Relaxed structures from a DFT study of Ti on In's site at the intrinsic stacking fault on (111) in InP (F-43m)

They can include metastable forms, forms that only their symmetry keeps from distorting, and reference structures, such as a clean host or a free molecule. Many lattices were held, and may come from another functional. Learned potentials proposed many of the starting structures, and made any amorphous part.

A periodic cell with the fault and a point defect at one site (95 In, 96 P and 1 Ti atoms, charge +1), relaxed in r2SCAN:
192
Lattice="12.6145 -7.283 0 0 14.566 0 0 0 27.4822" pbc="T T T"
P 6.309 -3.642 2.569
P 10.51 -3.64 2.563
P 0 0 2.565
P 4.205 0 2.565
P 8.411 -0.001 2.57
P 2.103 3.642 2.565
P 6.31 3.643 2.563
P 10.511 3.641 2.57
P 0.001 7.285 2.569
P 4.205 7.285 2.57
P 8.409 7.282 2.57
P 2.103 10.922 2.563
In 8.412 -4.857 3.425
In 12.613 -4.854 3.416
In 6.307 -1.213 3.421
In 10.515 -1.215 3.425
In 4.208 2.429 3.416
In 8.408 2.426 3.425
In 2.103 6.069 3.421
In 6.305 6.069 3.425
In 10.513 6.07 3.421
In 0 9.713 3.425
In 4.206 9.713 3.425
In 2.103 13.35 3.416
P 8.414 -4.859 6.007
P 12.612 -4.853 5.997
P 6.309 -1.215 6.001
P 10.518 -1.215 6.007
P 4.209 2.43 5.996
P 8.406 2.424 6.007
P 2.102 6.071 6.001
P 6.302 6.068 6.007
P 10.511 6.069 6.001
P -0.001 9.717 6.007
P 4.207 9.716 6.007
P 2.103 13.349 5.997
In 2.104 1.215 6.829
In 10.518 -6.073 6.86
In 4.206 -2.42 6.86
In 8.412 -2.428 6.851
In 6.302 1.209 6.86
In 10.513 1.214 6.856
In 0.007 4.853 6.86
In 4.198 4.853 6.86
In 8.408 4.854 6.851
In 2.103 8.499 6.851
In 6.308 8.497 6.856
In -0.001 12.146 6.86
P 10.519 -6.073 9.448
P 4.204 -2.419 9.448
P 8.409 -2.427 9.43
P 2.102 1.214 9.411
P 6.299 1.209 9.447
P 10.512 1.214 9.437
P 0.007 4.851 9.448
P 4.197 4.851 9.447
P 8.411 4.856 9.43
P 2.102 8.496 9.43
P 6.307 8.497 9.437
P 0 12.147 9.448
In 6.309 -3.64 10.291
In 10.509 -3.64 10.285
In 0.016 0.009 10.298
In 4.188 0.009 10.298
In 8.409 -0.002 10.291
In 2.102 3.623 10.297
In 6.31 3.643 10.284
In 10.511 3.642 10.291
In 0.002 7.284 10.291
In 4.203 7.284 10.291
In 8.41 7.281 10.291
In 2.103 10.921 10.285
P 6.293 -3.627 12.875
P 10.505 -3.637 12.867
P 8.39 0.005 12.876
P 0.121 0.07 12.927
P 4.082 0.071 12.927
P 2.102 3.501 12.927
P 6.314 3.646 12.866
P 10.526 3.656 12.875
P 0.005 7.263 12.875
P 4.199 7.263 12.876
P 8.429 7.288 12.875
P 2.102 10.916 12.867
In 10.522 -6.051 13.746
In 8.402 -2.424 13.745
In 12.604 -2.447 13.746
Ti 2.101 1.214 13.726
In 6.296 1.233 13.746
In 10.512 1.213 13.737
In 4.215 4.836 13.746
In 8.417 4.859 13.744
In 2.102 8.488 13.745
In 6.307 8.497 13.737
In 0.021 12.138 13.746
In 4.183 12.139 13.746
P 2.102 1.214 16.138
P 10.51 -6.067 16.317
P 8.41 -2.429 16.319
P 12.611 -2.428 16.317
P 6.308 1.216 16.316
P 10.512 1.214 16.313
P 4.208 4.855 16.316
P 8.408 4.854 16.319
P 2.102 8.498 16.319
P 6.307 8.497 16.313
P 0.002 12.135 16.317
P 4.203 12.135 16.317
In 4.209 -0.003 17.15
In 2.102 3.646 17.15
In 6.311 -3.644 17.179
In 10.51 -3.64 17.185
In 8.414 -0.003 17.179
In 6.309 3.642 17.185
In 10.507 3.639 17.179
In 0 7.288 17.179
In 4.205 7.288 17.179
In 8.405 7.28 17.179
In 12.61 7.28 17.15
In 2.102 10.922 17.185
P 0.015 0.008 19.721
P 4.189 0.008 19.721
P 8.407 0.004 19.747
P 12.612 -0.004 19.747
P 2.102 3.624 19.721
P 10.516 3.641 19.747
P 4.207 7.279 19.747
P 8.412 7.286 19.747
P 6.303 10.924 19.747
P 10.509 -3.64 19.752
P 6.31 3.643 19.752
P 2.102 10.921 19.752
In 8.406 -4.853 20.612
In 12.612 -4.854 20.606
In 6.299 -1.209 20.593
In 10.508 -1.212 20.612
In 4.207 2.429 20.606
In 8.413 2.43 20.612
In 2.103 6.059 20.593
In 6.311 6.07 20.612
In 10.52 6.073 20.593
In 0 9.706 20.613
In 4.204 9.706 20.613
In 2.102 13.349 20.606
P 8.408 -4.854 23.183
P 2.102 -1.213 23.177
P 6.3 -1.21 23.168
P 10.51 -1.213 23.183
P 0.001 2.427 23.177
P 4.204 2.427 23.177
P 8.411 2.429 23.183
P 2.102 6.061 23.168
P 6.309 6.069 23.183
P 10.519 6.073 23.168
P 0 9.708 23.183
P 4.205 9.708 23.183
In 10.512 -6.068 24.038
In 4.204 -2.428 24.038
In 8.404 -2.424 24.036
In 2.103 1.214 24.039
In 6.308 1.214 24.038
In 10.512 1.214 24.044
In -0.001 4.855 24.038
In 4.205 4.855 24.038
In 8.417 4.859 24.036
In 2.103 8.489 24.036
In 6.307 8.496 24.044
In 0.001 12.137 24.038
P 10.512 -6.069 26.613
P 4.205 -2.428 26.613
P 8.406 -2.426 26.611
P 2.103 1.214 26.613
P 6.308 1.214 26.613
P 10.512 1.214 26.618
P 0 4.856 26.613
P 4.205 4.855 26.613
P 8.414 4.857 26.611
P 2.103 8.493 26.611
P 6.308 8.497 26.618
P 0 12.138 26.613
In 6.307 -3.641 27.474
In 10.51 -3.64 27.467
In 0 0 27.47
In 4.205 0 27.47
In 8.41 0 27.474
In 2.103 3.642 27.47
In 6.31 3.643 27.467
In 10.513 3.642 27.474
In 0 7.283 27.474
In 4.205 7.283 27.474
In 8.411 7.283 27.474
In 2.103 10.921 27.467

A periodic cell with the fault and a point defect at one site (95 In, 96 P and 1 Ti atoms, charge +1), relaxed in r2SCAN:
192
Lattice="12.6145 -7.283 0 0 14.566 0 0 0 27.4822" pbc="T T T"
P 6.318 -3.647 2.574
P 10.514 -3.639 2.57
P 0.001 0 2.568
P 4.207 -0.002 2.57
P 8.411 0 2.561
P 2.103 3.644 2.57
P 6.298 3.636 2.574
P 10.511 3.641 2.57
P 0.001 7.295 2.574
P 4.206 7.283 2.561
P 8.409 7.281 2.57
P 2.106 10.924 2.57
In 8.422 -4.861 3.433
In 2.104 -1.214 3.416
In 6.313 -1.217 3.417
In 10.514 -1.208 3.417
In 0.001 2.428 3.416
In 4.195 2.421 3.433
In 8.406 2.425 3.417
In 2.103 6.075 3.417
In 6.304 6.066 3.417
In 10.513 6.069 3.416
In 0.001 9.723 3.433
In 4.211 9.708 3.417
P 8.429 -4.866 6.024
P 2.11 -1.218 6.002
P 6.317 -1.22 5.997
P 10.514 -1.205 5.997
P 0.002 2.434 6.002
P 4.19 2.417 6.024
P 8.403 2.423 5.997
P 2.104 6.078 5.997
P 6.301 6.063 5.997
P 10.508 6.065 6.002
P 0.002 9.73 6.024
P 4.215 9.705 5.997
In 4.218 -2.435 6.844
In 8.401 4.848 6.844
In 0.002 4.867 6.844
In 10.536 -6.083 6.861
In 8.421 -2.428 6.854
In 2.082 1.2 6.861
In 6.304 1.205 6.854
In 10.51 1.221 6.854
In 4.197 4.854 6.854
In 2.109 8.504 6.854
In 6.314 8.488 6.854
In 0.002 12.163 6.861
P 4.215 -2.433 9.42
P 8.429 -2.442 9.432
P 6.288 1.204 9.432
P 10.517 1.235 9.432
P 4.189 4.841 9.432
P 8.403 4.849 9.421
P 0.002 4.863 9.42
P 2.102 8.518 9.432
P 6.33 8.487 9.432
P 10.643 -6.145 9.487
P 1.975 1.138 9.487
P 0.002 12.285 9.487
In 6.319 -3.648 10.298
In 10.538 -3.645 10.304
Ti 0.002 -0.002 10.307
In 4.192 -0.021 10.304
In 8.411 -0.001 10.299
In 2.08 3.637 10.304
In 6.299 3.635 10.298
In 10.504 3.662 10.304
In 0.002 7.293 10.298
In 4.207 7.282 10.299
In 8.426 7.262 10.304
In 2.114 10.945 10.304
P 0.001 -0.001 12.715
P 6.307 -3.642 12.873
P 10.514 -3.64 12.874
P 4.207 -0.003 12.874
P 8.41 -0.001 12.874
P 2.102 3.643 12.874
P 6.309 3.641 12.873
P 10.51 3.641 12.875
P 0.001 7.281 12.872
P 4.206 7.282 12.874
P 8.409 7.28 12.875
P 2.106 10.924 12.874
In 10.507 -6.066 13.719
In 4.208 -2.43 13.744
In 8.405 -2.428 13.741
In 2.109 1.217 13.719
In 6.312 1.217 13.741
In 10.515 1.207 13.741
In 0.001 4.857 13.744
In 4.211 4.855 13.741
In 8.408 4.853 13.745
In 2.101 8.491 13.741
In 6.304 8.501 13.741
In 0.001 12.13 13.719
P 10.523 -6.076 16.295
P 4.207 -2.429 16.317
P 8.411 -2.429 16.316
P 2.091 1.207 16.295
P 6.305 1.213 16.316
P 10.512 1.216 16.316
P 0 4.859 16.317
P 4.203 4.854 16.316
P 8.406 4.854 16.317
P 2.102 8.499 16.316
P 6.309 8.496 16.316
P 0 12.151 16.295
In 6.31 -3.643 17.179
In 10.515 -3.644 17.168
In 0 0 17.185
In 4.201 -0.001 17.168
In 8.409 0 17.177
In 2.1 3.638 17.168
In 6.304 3.639 17.179
In 10.513 3.645 17.168
In 0 7.287 17.178
In 4.205 7.283 17.177
In 8.414 7.282 17.168
In 2.101 10.928 17.168
P 6.305 -3.641 19.749
P 10.511 -3.645 19.741
P 4.2 0.002 19.741
P 8.408 0.001 19.748
P 12.613 0 19.749
P 2.101 3.638 19.741
P 6.307 3.642 19.749
P 10.514 3.644 19.741
P 4.203 7.283 19.748
P 8.412 7.285 19.741
P 2.098 10.927 19.741
P -0.001 0 19.753
In 8.408 -4.855 20.606
In 2.103 -1.214 20.609
In 6.303 -1.211 20.604
In 10.511 -1.216 20.604
In -0.001 2.43 20.609
In 4.204 2.428 20.606
In 8.411 2.43 20.604
In 2.101 6.066 20.604
In 6.309 6.071 20.604
In 10.509 6.069 20.609
In -0.001 9.711 20.606
In 4.201 9.712 20.604
P 8.409 -4.855 23.18
P 12.613 -4.854 23.184
P 2.102 -1.214 23.184
P 6.305 -1.213 23.18
P 10.511 -1.214 23.18
P 4.203 2.428 23.18
P 8.409 2.43 23.18
P 2.101 6.069 23.18
P 6.307 6.07 23.18
P 10.51 6.069 23.184
P -0.001 9.712 23.18
P 4.203 9.712 23.18
In 10.51 -6.068 24.04
In 4.205 -2.427 24.042
In 8.408 -2.427 24.036
In 2.102 1.215 24.04
In 6.306 1.215 24.036
In 10.511 1.214 24.036
In -0.001 4.857 24.043
In 4.204 4.856 24.036
In 8.408 4.856 24.043
In 2.101 8.497 24.036
In 6.306 8.498 24.036
In -0.001 12.138 24.04
P 10.511 -6.068 26.617
P 4.208 -2.429 26.621
P 8.41 -2.428 26.614
P 2.102 1.215 26.617
P 6.306 1.214 26.614
P 10.512 1.215 26.614
P 0 4.859 26.621
P 4.204 4.855 26.613
P 8.407 4.854 26.621
P 2.102 8.498 26.614
P 6.308 8.497 26.614
P 0 12.138 26.617
In 6.312 -3.644 27.474
In 10.512 -3.64 27.471
In 0 0.001 27.469
In 4.205 0.001 27.471
In 8.409 0.001 27.465
In 2.103 3.642 27.471
In 6.302 3.639 27.474
In 10.512 3.642 27.471
In 0 7.289 27.474
In 4.205 7.284 27.465
In 8.409 7.284 27.471
In 2.103 10.925 27.471

A periodic cell with the fault and a point defect at one site (95 In, 96 P and 1 Ti atoms, charge +1), relaxed in r2SCAN:
192
Lattice="12.6145 -7.283 0 0 14.566 0 0 0 27.4822" pbc="T T T"
In 8.41 0 -0.003
In 4.205 7.283 -0.002
P 6.303 -3.639 2.562
P 10.512 -3.642 2.563
P 0 0 2.564
P 4.205 0 2.563
P 8.41 0 2.572
P 2.103 3.641 2.563
P 6.312 3.644 2.562
P 10.513 3.641 2.563
P 0 7.278 2.562
P 4.205 7.283 2.572
P 8.41 7.283 2.563
P 2.102 10.924 2.563
In 8.407 -4.854 3.417
In 2.103 -1.214 3.421
In 6.306 -1.214 3.425
In 10.513 -1.215 3.425
In 0 2.428 3.421
In 4.208 2.429 3.417
In 8.411 2.429 3.426
In 2.102 6.068 3.426
In 6.309 6.069 3.425
In 10.512 6.069 3.42
In 0 9.707 3.417
In 4.204 9.712 3.425
P 8.407 -4.854 5.996
P 2.104 -1.214 5.998
P 6.307 -1.215 6.004
P 10.514 -1.214 6.004
P 0.001 2.429 5.998
P 4.208 2.429 5.996
P 8.41 2.429 6.004
P 2.102 6.069 6.004
P 6.309 6.068 6.004
P 10.512 6.069 5.998
P 0.001 9.707 5.996
P 4.206 9.712 6.004
In 10.51 -6.067 6.847
In 2.106 1.216 6.846
In 0.001 12.135 6.847
In 4.204 -2.426 6.86
In 8.412 -2.428 6.857
In 6.307 1.213 6.857
In 10.513 1.215 6.857
In 0.001 4.854 6.86
In 4.205 4.855 6.857
In 8.412 4.857 6.86
In 2.104 8.498 6.857
In 6.309 8.496 6.857
P 10.511 -6.068 9.427
P 4.203 -2.426 9.442
P 8.414 -2.429 9.438
P 2.105 1.215 9.426
P 6.306 1.212 9.438
P 10.512 1.217 9.438
P 0.001 4.853 9.442
P 4.203 4.854 9.438
P 8.413 4.857 9.442
P 2.104 8.5 9.438
P 6.311 8.495 9.438
P 0.001 12.136 9.427
In 6.309 -3.642 10.29
In 10.513 -3.647 10.297
In 0.001 0 10.266
In 4.2 0.003 10.297
In 8.411 0 10.293
In 2.103 3.636 10.297
In 6.308 3.641 10.289
In 10.518 3.645 10.297
In 0.001 7.284 10.29
In 4.206 7.283 10.293
In 8.416 7.286 10.297
In 2.099 10.928 10.297
P 10.513 -3.65 12.892
P 6.307 -3.641 12.875
P 0.001 0 12.854
P 4.198 0.004 12.892
P 8.41 0 12.88
P 2.103 3.633 12.892
P 6.308 3.642 12.875
P 10.52 3.646 12.892
P 0.001 7.282 12.875
P 4.205 7.283 12.88
P 8.418 7.287 12.892
P 2.096 10.929 12.892
In 10.528 -6.078 13.739
In 4.207 -2.429 13.73
In 8.408 -2.429 13.733
In 2.087 1.205 13.739
In 6.308 1.216 13.733
In 10.515 1.213 13.733
In 0 4.858 13.73
In 4.207 4.854 13.733
In 8.408 4.854 13.73
In 2.101 8.495 13.733
In 6.308 8.499 13.733
In 0.001 12.157 13.739
P 4.21 -2.431 16.312
P 8.423 -2.441 16.317
P 6.289 1.209 16.317
P 10.518 1.231 16.317
P 4.192 4.841 16.317
P 0 4.861 16.312
P 8.405 4.852 16.312
P 2.097 8.514 16.317
P 6.326 8.492 16.317
P 10.631 -6.138 16.369
P 1.984 1.145 16.369
P 0 12.276 16.369
In 6.314 -3.646 17.183
In 10.53 -3.642 17.185
Ti 0 0 17.151
In 4.196 -0.016 17.185
In 8.41 0 17.175
In 2.085 3.641 17.185
In 6.301 3.637 17.182
In 10.504 3.657 17.185
In 0 7.29 17.182
In 4.205 7.283 17.175
In 8.419 7.267 17.185
In 2.111 10.94 17.185
P 0.001 -0.001 19.568
P 10.505 -3.645 19.75
P 4.206 0.008 19.749
P 8.41 0 19.745
P 2.11 3.637 19.749
P 10.519 3.637 19.749
P 4.205 7.283 19.745
P 8.41 7.29 19.75
P 2.096 10.92 19.749
P 6.304 -3.64 19.751
P 6.311 3.643 19.751
P 0 7.278 19.751
In 8.402 -4.851 20.62
In 2.105 -1.216 20.578
In 6.31 -1.214 20.612
In 10.511 -1.212 20.612
In 0 2.43 20.578
In 4.214 2.432 20.62
In 8.409 2.425 20.612
In 2.104 6.071 20.612
In 6.305 6.069 20.612
In 10.51 6.067 20.578
In 0 9.701 20.619
In 4.206 9.708 20.612
P 8.406 -4.854 23.187
P 2.087 -1.206 23.15
P 6.305 -1.21 23.181
P 10.51 -1.218 23.181
P 0 2.409 23.15
P 4.208 2.429 23.186
P 8.414 2.427 23.181
P 2.105 6.065 23.181
P 6.31 6.073 23.181
P 10.527 6.077 23.15
P 0 9.706 23.186
P 4.2 9.71 23.181
In 10.51 -6.069 24.036
In 4.196 -2.423 24.025
In 8.406 -2.426 24.047
In 2.104 1.214 24.036
In 6.311 1.216 24.047
In 10.512 1.209 24.047
In 0 4.844 24.025
In 4.209 4.857 24.047
In 8.419 4.86 24.025
In 2.102 8.492 24.047
In 6.304 8.499 24.047
In 0 12.136 24.036
P 10.513 -6.07 26.608
P 4.198 -2.424 26.6
P 8.407 -2.427 26.617
P 2.101 1.213 26.608
P 6.309 1.215 26.617
P 10.512 1.211 26.617
P 0 4.846 26.6
P 4.207 4.856 26.617
P 8.417 4.859 26.6
P 2.102 8.494 26.617
P 6.305 8.498 26.617
P 0 12.14 26.608
In 6.3 -3.638 27.469
In 10.511 -3.643 27.47
In 0 0 27.472
In 4.205 0.001 27.47
In 2.103 3.64 27.47
In 6.314 3.645 27.469
In 10.513 3.641 27.47
In 0 7.275 27.469
In 8.41 7.284 27.47
In 2.101 10.924 27.47

A periodic cell with the fault and a point defect at one site (95 In, 96 P and 1 Ti atoms, charge +1), relaxed in r2SCAN:
192
Lattice="12.6145 -7.283 0 0 14.566 0 0 0 27.4822" pbc="T T T"
In 10.506 -3.636 0.003
In 6.317 3.647 0.003
In 2.104 10.916 0.003
P 0.013 0.008 2.539
P 4.19 0.008 2.539
P 2.102 3.625 2.539
P 10.508 -3.64 2.57
P 8.406 0.004 2.565
P 12.612 -0.004 2.564
P 6.31 3.644 2.57
P 10.516 3.642 2.564
P 4.206 7.279 2.565
P 8.412 7.287 2.565
P 2.101 10.92 2.57
P 6.302 10.925 2.565
In 8.405 -4.853 3.43
In 12.612 -4.854 3.422
In 6.298 -1.209 3.412
In 10.507 -1.212 3.43
In 4.206 2.429 3.422
In 8.413 2.43 3.43
In 2.101 6.059 3.412
In 6.311 6.071 3.43
In 10.52 6.074 3.412
In -0.001 9.706 3.43
In 4.204 9.706 3.43
In 2.102 13.35 3.422
P 12.613 -4.856 5.994
P 2.1 -1.213 5.993
P 6.298 -1.21 5.987
P 10.507 -1.213 6.001
P 4.201 2.426 5.993
P 8.409 2.428 6.001
P 12.612 2.425 6.001
P 2.1 6.061 5.987
P 6.307 6.07 6.001
P 10.516 6.073 5.986
P 4.202 9.708 6.001
P 8.405 9.711 6.001
In 10.51 -6.069 6.856
In 8.401 -2.425 6.854
In 12.611 -2.429 6.856
In 2.1 1.213 6.857
In 6.304 1.215 6.856
In 10.51 1.213 6.864
In 4.203 4.854 6.856
In 8.414 4.859 6.853
In 2.1 8.489 6.854
In 6.305 8.497 6.864
In -0.001 12.138 6.856
In 4.202 12.138 6.856
P 8.405 -2.427 9.429
P 12.612 -2.428 9.43
P 2.1 1.213 9.431
P 6.305 1.213 9.43
P 10.51 1.213 9.437
P 4.202 4.855 9.43
P 8.41 4.856 9.428
P 12.612 4.855 9.43
P 2.1 8.493 9.429
P 6.305 8.496 9.437
P 10.51 8.496 9.43
P 4.202 12.138 9.43
In 6.305 -3.64 10.295
In 10.508 -3.641 10.289
In 4.203 0 10.293
In 8.406 -0.001 10.295
In 2.1 3.641 10.293
In 6.307 3.642 10.289
In 10.51 3.642 10.295
In -0.001 7.282 10.295
In 4.201 7.282 10.295
In 8.409 7.282 10.295
In 12.612 7.282 10.293
In 2.1 10.922 10.289
P 6.307 -3.64 12.878
P 10.511 -3.643 12.873
P 4.204 -0.001 12.876
P 8.407 -0.003 12.878
P 2.101 3.641 12.876
P 6.305 3.64 12.873
P 10.51 3.643 12.878
P 0.001 7.282 12.878
P 4.201 7.282 12.878
P 8.409 7.28 12.878
P 12.613 7.282 12.876
P 2.101 10.925 12.873
In 10.511 -6.069 13.733
In 8.412 -2.43 13.738
In 12.613 -2.429 13.734
In 2.101 1.213 13.73
In 6.305 1.214 13.733
In 10.511 1.213 13.729
In 4.204 4.854 13.733
In 8.404 4.852 13.737
In 2.101 8.5 13.738
In 6.306 8.496 13.729
In -0.001 12.137 13.733
In 4.203 12.137 13.733
P 4.208 -2.428 16.32
P 8.421 -2.434 16.325
P 2.104 1.213 16.317
P 6.31 1.212 16.32
P 10.513 1.213 16.313
P 8.401 4.849 16.325
P 0.002 4.857 16.321
P 4.205 4.857 16.32
P 2.103 8.508 16.325
P 6.308 8.497 16.313
P 10.512 8.495 16.32
P -0.001 12.138 16.32
In 6.313 -3.644 17.167
In 10.524 -3.648 17.182
In 0.001 0 17.164
In 4.206 0 17.163
In 8.415 -0.003 17.166
In 2.104 3.641 17.163
In 6.298 3.635 17.182
In 10.509 3.639 17.166
In 0.002 7.288 17.167
In 4.206 7.288 17.166
In 8.407 7.28 17.166
In 2.104 10.937 17.182
P 6.319 -3.645 19.747
P 4.215 -0.004 19.75
P 8.42 -0.005 19.746
P 2.106 3.649 19.75
P 10.508 3.638 19.746
P 0.004 7.292 19.747
P 4.207 7.292 19.746
P 8.406 7.278 19.746
P 10.532 -3.651 19.772
P 6.294 3.632 19.771
P 12.611 7.279 19.75
P 2.106 10.944 19.772
In 2.106 -1.188 20.607
In 6.321 -1.22 20.595
In 10.524 -1.214 20.603
In 0.026 2.415 20.607
In 4.187 2.415 20.607
In 8.409 2.421 20.603
In 2.106 6.081 20.596
In 6.302 6.069 20.603
In 10.504 6.063 20.595
In -0.001 9.719 20.603
In 4.213 9.718 20.603
In 8.418 9.704 20.603
P 8.433 -4.862 23.182
P 6.317 -1.217 23.174
P 10.532 -1.226 23.182
P 2.106 -1.069 23.234
P 0.13 2.356 23.235
P 4.084 2.356 23.234
P 8.394 2.421 23.181
P 2.106 6.076 23.174
P 6.295 6.056 23.181
P 10.509 6.066 23.174
P 0.007 9.732 23.182
P 4.205 9.731 23.181
In 8.422 -2.431 24.045
Ti 2.107 1.215 24.036
In 10.515 1.215 24.043
In 8.405 4.851 24.045
In 2.106 8.507 24.045
In 6.311 8.497 24.043
In 4.216 -2.408 24.051
In 6.298 1.197 24.051
In 0.024 4.853 24.051
In 4.187 4.853 24.051
In 12.61 4.876 24.051
In 10.529 8.481 24.051
P 2.105 1.214 26.45
P 10.514 -6.062 26.616
P 8.408 -2.425 26.615
P 12.61 -2.431 26.616
P 6.309 1.222 26.616
P 10.514 1.215 26.613
P 4.213 4.852 26.616
P 8.415 4.858 26.615
P 2.104 8.494 26.615
P 6.309 8.497 26.613
P 0.008 12.135 26.616
P 4.201 12.135 26.616
In 4.21 -0.001 27.45
In 2.105 3.646 27.449
In -0.001 14.565 27.45
In 6.311 -3.643 27.478
In 8.414 0 27.478
In 10.513 3.641 27.478
In 0.001 7.285 27.477
In 4.208 7.285 27.478
In 8.41 7.283 27.478

A periodic cell with the fault and a point defect at one site (95 In, 96 P and 1 Ti atoms, charge +1), relaxed in r2SCAN:
192
Lattice="12.6145 -7.283 0 0 14.566 0 0 0 27.4822" pbc="T T T"
In 10.533 -3.644 0.002
In 4.191 -0.017 0.003
In 2.08 3.639 0.003
In 10.503 3.662 0.003
In 8.422 7.266 0.003
In 2.111 10.944 0.003
P 0 0 2.405
P 6.304 -3.639 2.566
P 10.506 -3.645 2.567
P 4.205 0.007 2.568
P 8.409 0 2.563
P 2.108 3.638 2.568
P 6.31 3.644 2.566
P 10.518 3.638 2.568
P 0 7.279 2.566
P 4.205 7.283 2.563
P 8.41 7.29 2.568
P 2.096 10.921 2.568
In 8.401 -4.85 3.436
In 2.107 -1.216 3.403
In 6.31 -1.214 3.429
In 10.511 -1.211 3.429
In 0 2.433 3.403
In 4.213 2.433 3.436
In 8.408 2.426 3.43
In 2.103 6.072 3.43
In 6.305 6.069 3.429
In 10.508 6.067 3.403
In 0 9.701 3.436
In 4.206 9.709 3.429
P 8.406 -4.853 6.003
P 2.088 -1.206 5.974
P 6.305 -1.21 5.998
P 10.51 -1.217 5.998
P 0 2.412 5.974
P 4.208 2.43 6.003
P 8.414 2.428 5.998
P 2.105 6.066 5.998
P 6.309 6.073 5.998
P 10.526 6.077 5.974
P 0 9.707 6.003
P 4.201 9.711 5.998
In 4.197 -2.423 6.845
In 0 4.847 6.845
In 8.418 4.86 6.845
In 10.51 -6.068 6.856
In 8.406 -2.426 6.864
In 2.105 1.215 6.856
In 6.311 1.217 6.864
In 10.513 1.21 6.864
In 4.209 4.857 6.864
In 2.102 8.493 6.864
In 6.304 8.5 6.864
In 0 12.136 6.856
P 10.514 -6.069 9.427
P 4.199 -2.423 9.419
P 8.408 -2.427 9.434
P 2.101 1.214 9.427
P 6.309 1.215 9.434
P 10.513 1.213 9.434
P 0 4.849 9.419
P 4.207 4.856 9.434
P 8.416 4.86 9.419
P 2.102 8.496 9.434
P 6.306 8.498 9.434
P 0 12.141 9.427
In 6.302 -3.637 10.291
In 10.512 -3.642 10.293
In 0 0.001 10.295
In 4.205 0.001 10.293
In 8.41 0.001 10.298
In 2.103 3.641 10.293
In 6.314 3.646 10.291
In 10.513 3.643 10.293
In 0 7.277 10.291
In 4.205 7.284 10.299
In 8.411 7.284 10.293
In 2.102 10.926 10.293
P 6.305 -3.639 12.871
P 10.513 -3.641 12.874
P 0 0.001 12.875
P 4.204 0 12.874
P 8.41 0.001 12.877
P 2.102 3.642 12.874
P 6.31 3.644 12.871
P 10.512 3.643 12.874
P 0 7.281 12.871
P 4.205 7.284 12.877
P 8.41 7.283 12.874
P 2.103 10.926 12.874
In 10.512 -6.068 13.734
In 4.205 -2.427 13.739
In 8.409 -2.428 13.733
In 2.103 1.215 13.734
In 6.306 1.216 13.733
In 10.514 1.215 13.733
In 0 4.856 13.739
In 4.206 4.854 13.733
In 8.41 4.856 13.739
In 2.101 8.498 13.733
In 6.308 8.499 13.733
In 0 12.139 13.734
P 10.512 -6.068 16.318
P 4.208 -2.428 16.323
P 8.41 -2.428 16.316
P 2.103 1.215 16.318
P 6.306 1.215 16.316
P 10.513 1.216 16.316
P 0 4.859 16.323
P 4.204 4.855 16.316
P 8.407 4.855 16.323
P 2.102 8.499 16.316
P 6.309 8.498 16.316
P 0 12.139 16.318
In 6.312 -3.643 17.175
In 10.512 -3.64 17.171
In 0 0.001 17.169
In 4.205 0.001 17.171
In 8.41 0.001 17.164
In 2.103 3.643 17.171
In 6.303 3.64 17.175
In 10.513 3.642 17.171
In 0 7.289 17.175
In 4.205 7.284 17.164
In 8.41 7.284 17.171
In 2.102 10.925 17.171
P 0 0.001 19.749
P 8.409 0.001 19.743
P 4.205 7.284 19.743
P 6.317 -3.646 19.757
P 10.513 -3.638 19.752
P 4.206 -0.001 19.752
P 2.101 3.645 19.752
P 6.297 3.637 19.757
P 10.509 3.642 19.752
P 0 7.296 19.757
P 8.408 7.282 19.752
P 2.105 10.925 19.752
In 8.421 -4.861 20.615
In 2.103 -1.213 20.597
In 6.312 -1.216 20.599
In 10.512 -1.208 20.599
In 0 2.429 20.597
In 4.194 2.422 20.615
In 8.405 2.426 20.599
In 2.102 6.075 20.599
In 6.303 6.067 20.599
In 10.512 6.07 20.597
In 0 9.725 20.615
In 4.21 9.709 20.599
P 8.426 -4.864 23.206
P 2.109 -1.217 23.184
P 6.314 -1.218 23.18
P 10.512 -1.204 23.18
P 0 2.436 23.184
P 4.187 2.418 23.206
P 8.401 2.424 23.18
P 2.101 6.079 23.18
P 6.299 6.065 23.18
P 10.505 6.066 23.184
P 0 9.731 23.206
P 4.212 9.707 23.18
In 10.534 -6.081 24.042
In 4.215 -2.433 24.029
In 8.418 -2.427 24.036
In 2.08 1.202 24.042
In 6.302 1.207 24.037
In 10.508 1.222 24.037
In 8.399 4.85 24.029
In 0 4.868 24.029
In 4.196 4.856 24.037
In 2.107 8.505 24.037
In 6.312 8.49 24.037
In 0 12.165 24.042
P 4.211 -2.431 26.607
P 8.426 -2.441 26.615
P 6.287 1.207 26.615
P 10.515 1.235 26.615
P 4.188 4.842 26.615
P -0.001 4.863 26.607
P 8.403 4.852 26.607
P 2.099 8.518 26.615
P 6.327 8.49 26.615
P 10.637 -6.142 26.67
P 1.976 1.142 26.67
P -0.001 12.284 26.67
In 6.316 -3.646 27.478
Ti -0.001 0 27.471
In 8.409 0 27.476
In 6.298 3.637 27.479
In 0 7.293 27.478
In 4.205 7.283 27.476
